Relaxed crystal structures

BaAc2O4 (R-3m), relaxed in r2SCAN+rVV10:
{"group": "R-3m", "cell": {"a": 4.045, "c": 28.242}, "sites": [["Ba", "3a", 0, 0, 0], ["Ac", "6c", 0, 0, 0.224], ["O", "6c", 0, 0, 0.3869], ["O", "6c", 0, 0, 0.1346]]}

BaLa2O4 (P63mc), relaxed in r2SCAN+rVV10:
{"group": "P6_3mc", "cell": {"a": 3.864, "c": 19.043}, "sites": [["Ba", "2b", "1/3", "2/3", 0.1966], ["La", "2a", 0, 0, 0.0308], ["La", "2b", "1/3", "2/3", 0.8606], ["O", "2b", "1/3", "2/3", -0.0037], ["O", "2b", "1/3", "2/3", 0.6115], ["O", "2a", 0, 0, 0.2773], ["O", "2b", "1/3", "2/3", 0.3953]]}

BaLa2O4 (Cmc21), relaxed in r2SCAN+rVV10:
{"group": "Cmc2_1", "cell": {"a": 3.624, "b": 7.303, "c": 18.78}, "sites": [["Ba", "4a", 0, 0.3563, 0.1966], ["La", "4a", 0, 0.0858, 0.0286], ["La", "4a", 0, 0.3679, 0.8649], ["O", "4a", 0, 0.3884, 0.9999], ["O", "4a", 0, 0.3314, 0.617], ["O", "4a", 0, 0.0393, 0.2793], ["O", "4a", 0, 0.3265, 0.4016]]}

BaLa2O4 (P3m1), relaxed in r2SCAN+rVV10:
{"group": "P3m1", "cell": {"a": 3.897, "c": 46.832}, "sites": [["O", "1a", 0, 0, 0], ["La", "1b", "1/3", "2/3", 0.0128], ["O", "1c", "2/3", "1/3", 0.046], ["Ba", "1a", 0, 0, 0.0794], ["O", "1b", "1/3", "2/3", 0.1128], ["La", "1c", "2/3", "1/3", 0.1458], ["O", "1a", 0, 0, 0.1601], ["O", "1c", "2/3", "1/3", 0.1981], ["La", "1a", 0, 0, 0.2125], ["O", "1b", "1/3", "2/3", 0.2452], ["Ba", "1c", "2/3", "1/3", 0.2797], ["O", "1b", "1/3", "2/3", 0.3139], ["La", "1a", 0, 0, 0.3468], ["O", "1c", "2/3", "1/3", 0.3611], ["O", "1a", 0, 0, 0.3991], ["La", "1c", "2/3", "1/3", 0.4135], ["O", "1b", "1/3", "2/3", 0.4464], ["Ba", "1a", 0, 0, 0.4799], ["O", "1c", "2/3", "1/3", 0.5133], ["La", "1b", "1/3", "2/3", 0.5462], ["O", "1a", 0, 0, 0.5605], ["O", "1b", "1/3", "2/3", 0.5986], ["La", "1a", 0, 0, 0.613], ["O", "1c", "2/3", "1/3", 0.6458], ["Ba", "1b", "1/3", "2/3", 0.6793], ["O", "1a", 0, 0, 0.7127], ["La", "1c", "2/3", "1/3", 0.7457], ["O", "1b", "1/3", "2/3", 0.76], ["O", "1c", "2/3", "1/3", 0.798], ["La", "1b", "1/3", "2/3", 0.8125], ["O", "1a", 0, 0, 0.8453], ["Ba", "1c", "2/3", "1/3", 0.8788], ["O", "1b", "1/3", "2/3", 0.9121], ["La", "1a", 0, 0, 0.945], ["O", "1c", "2/3", "1/3", 0.9596]]}

SrLa2O4 (R-3m), relaxed in r2SCAN+rVV10:
{"group": "R-3m", "cell": {"a": 3.859, "c": 27.12}, "sites": [["Sr", "3a", 0, 0, 0], ["La", "6c", 0, 0, 0.225], ["O", "6c", 0, 0, 0.3846], ["O", "6c", 0, 0, 0.1337]]}

SrLa2O4 (P3m1), relaxed in r2SCAN+rVV10:
{"group": "P3m1", "cell": {"a": 3.842, "c": 45.703}, "sites": [["O", "1a", 0, 0, 0], ["La", "1b", "1/3", "2/3", 0.0139], ["O", "1c", "2/3", "1/3", 0.0482], ["Sr", "1a", 0, 0, 0.0787], ["O", "1b", "1/3", "2/3", 0.1092], ["La", "1c", "2/3", "1/3", 0.1434], ["O", "1a", 0, 0, 0.1586], ["O", "1c", "2/3", "1/3", 0.1976], ["La", "1a", 0, 0, 0.2129], ["O", "1b", "1/3", "2/3", 0.2469], ["Sr", "1c", "2/3", "1/3", 0.2798], ["O", "1b", "1/3", "2/3", 0.3125], ["La", "1a", 0, 0, 0.3466], ["O", "1c", "2/3", "1/3", 0.3618], ["O", "1a", 0, 0, 0.4009], ["La", "1c", "2/3", "1/3", 0.4162], ["O", "1b", "1/3", "2/3", 0.4502], ["Sr", "1a", 0, 0, 0.4808], ["O", "1c", "2/3", "1/3", 0.5113], ["La", "1b", "1/3", "2/3", 0.5454], ["O", "1a", 0, 0, 0.5606], ["O", "1b", "1/3", "2/3", 0.5997], ["La", "1a", 0, 0, 0.615], ["O", "1c", "2/3", "1/3", 0.6489], ["Sr", "1b", "1/3", "2/3", 0.6796], ["O", "1a", 0, 0, 0.7101], ["La", "1c", "2/3", "1/3", 0.7442], ["O", "1b", "1/3", "2/3", 0.7594], ["O", "1c", "2/3", "1/3", 0.7985], ["La", "1b", "1/3", "2/3", 0.8138], ["O", "1a", 0, 0, 0.8477], ["Sr", "1c", "2/3", "1/3", 0.8784], ["O", "1b", "1/3", "2/3", 0.9088], ["La", "1a", 0, 0, 0.9429], ["O", "1c", "2/3", "1/3", 0.9582]]}
